Relaxed point defects in AgDyS2 (R-3m)

Each is one defect in a periodic cell, named by the atoms that it adds and removes. Nearby atoms may have rearranged, and its site needn't be the most stable one. Unless it was free, the lattice is the bulk crystal's, which may come from another functional.

P in place of one S atom (Ag12Dy12PS23, charge +1), relaxed in r2SCAN:
48
Lattice="-8.106 2.34 -7.5256 -2.0265 -8.19 -7.5256 -10.1325 1.17 7.5256" pbc="T T T"
Dy -10.157 -3.476 -11.256
S -8.174 -4.746 -9.959
S -16.218 -4.666 -9.887
S -10.09 -1.248 -9.859
S -12.195 -4.505 -9.813
Ag -8.192 -4.696 -7.6
Ag -9.809 -0.598 -7.627
Ag -8.308 1.958 -7.616
Ag -16.238 -4.715 -7.542
Ag -12.221 -4.574 -7.482
Ag -14.206 -1.195 -7.529
Ag -6.151 -1.117 -7.524
S -9.442 -0.416 -5.31
P -8.296 1.508 -5.334
S -16.267 -4.731 -5.196
S -4.02 -4.726 -5.194
S -12.175 -4.625 -5.153
S -8.148 -4.623 -5.245
S -5.947 -1.265 -5.177
S -14.176 -1.195 -5.182
S -12.118 2.26 -5.087
Dy -6.13 -5.851 -3.872
Dy -16.293 -2.358 -3.853
Dy -14.213 -5.913 -3.826
Dy -10.13 -5.813 -3.755
Dy -8.005 -2.321 -3.763
Dy -4.022 -2.395 -3.726
Dy -6.031 1.039 -3.696
Dy -14.226 1.164 -3.749
Dy -12.383 -2.446 -3.596
Dy -10.229 1.267 -3.325
S -6.084 -3.555 -2.351
S -10.145 -3.397 -2.431
S -16.255 -0.059 -2.352
S -14.342 -3.586 -2.327
S -12.271 -0.104 -2.296
S -3.982 -0.088 -2.28
S -8.078 -0.059 -2.245
Ag -10.217 -3.296 -0.073
Ag -14.14 -3.446 -0.001
Ag -12.184 -0.255 0.025
Ag -3.82 -0.191 0.08
Ag -8.049 -0.127 0.068
S -10.204 -3.532 2.273
S -12.158 -0.049 2.339
S -8.094 0.024 2.381
Dy -10.119 -1.169 3.744
S -10.145 1.195 5.126

P in place of one S atom (Ag12Dy12PS23, charge +3), loosely relaxed in r2SCAN:
48
Lattice="-8.106 2.34 -7.5256 -2.0265 -8.19 -7.5256 -10.1325 1.17 7.5256" pbc="T T T"
Dy -10.141 -3.22 -11.093
S -16.153 -4.68 -9.877
S -8.157 -4.569 -9.88
S -12.099 -4.579 -9.84
Ag -8.105 1.177 -7.86
Ag -16.28 -4.795 -7.525
Ag -12.092 -4.6 -7.489
Ag -8.192 -4.642 -7.525
Ag -10.494 -0.648 -7.532
P -8.053 0.52 -5.598
S -6.365 -0.868 -5.301
S -9.76 -0.785 -5.256
S -16.387 -4.755 -5.165
S -8.088 -4.616 -5.175
S -3.994 -4.632 -5.182
S -14.102 -1.176 -5.219
S -12.137 -4.623 -5.147
S -11.934 2.264 -5.106
Dy -16.257 -2.311 -3.934
Dy -6.06 -5.855 -3.831
Dy -14.201 -5.838 -3.842
Dy -4.022 -2.31 -3.77
Dy -14.155 1.197 -3.814
Dy -10.101 -5.828 -3.71
Dy -12.358 -2.443 -3.591
Dy -8.103 -2.441 -3.593
Dy -5.981 1.21 -3.392
Dy -10.206 1.171 -3.323
S -16.208 -0.005 -2.467
S -6.019 -3.507 -2.377
S -14.358 -3.533 -2.339
S -10.185 -3.449 -2.335
S -2.036 -3.296 -2.308
S -12.236 -0.077 -2.295
S -8.066 -0.07 -2.263
S -3.988 -0.043 -2.268
Ag -16.19 0.177 -0.142
Ag -5.856 -3.411 -0.031
Ag -14.079 -3.328 -0.008
Ag -10.35 -3.253 -0.004
Ag -12.196 -0.287 0.016
Ag -8.046 -0.015 0.047
Ag -3.899 -0.265 0.077
S -10.24 -3.472 2.326
S -12.218 0.029 2.312
S -8.028 0.084 2.35
Dy -10.08 -1.056 3.654
S -10.161 1.228 5.152

P in place of one S atom (Ag12Dy12PS23, charge +2, atomic moments summing to 0.6 μB), relaxed in r2SCAN:
48
Lattice="-8.106 2.34 -7.5256 -2.0265 -8.19 -7.5256 -10.1325 1.17 7.5256" pbc="T T T"
Dy -10.118 -3.305 -11.158
S -16.184 -4.661 -9.877
S -8.191 -4.708 -9.934
S -10.116 -1.069 -9.872
S -12.121 -4.546 -9.833
Ag -8.163 1.471 -7.78
Ag -8.202 -4.681 -7.57
Ag -10.191 -0.794 -7.565
Ag -16.265 -4.754 -7.529
Ag -12.137 -4.562 -7.493
Ag -14.104 -1.2 -7.526
P -8.382 1.045 -5.517
S -9.682 -0.66 -5.262
S -16.347 -4.714 -5.178
S -3.987 -4.731 -5.201
S -12.149 -4.605 -5.161
S -8.092 -4.612 -5.217
S -14.157 -1.18 -5.181
S -6.036 -1.151 -5.18
S -12.018 2.255 -5.089
Dy -16.286 -2.32 -3.854
Dy -6.085 -5.857 -3.841
Dy -14.216 -5.849 -3.844
Dy -4.041 -2.349 -3.839
Dy -14.207 1.189 -3.777
Dy -10.097 -5.788 -3.745
Dy -7.982 -2.37 -3.686
Dy -12.356 -2.433 -3.6
Dy -5.991 1.053 -3.553
Dy -10.245 1.212 -3.283
S -10.132 -3.39 -2.403
S -16.237 -0.005 -2.37
S -6.01 -3.551 -2.35
S -14.343 -3.549 -2.342
S -12.279 -0.085 -2.284
S -3.973 -0.079 -2.282
S -8.093 -0.054 -2.248
Ag -14.149 -3.463 -0.01
Ag -10.223 -3.276 -0.05
Ag -12.144 -0.192 0.027
Ag -16.326 0.254 -0.018
Ag -3.886 -0.187 0.077
Ag -8.075 -0.063 0.06
S -10.198 -3.482 2.295
S -12.142 0.013 2.33
S -8.052 0.076 2.363
Dy -10.076 -1.095 3.708
S -10.14 1.258 5.118
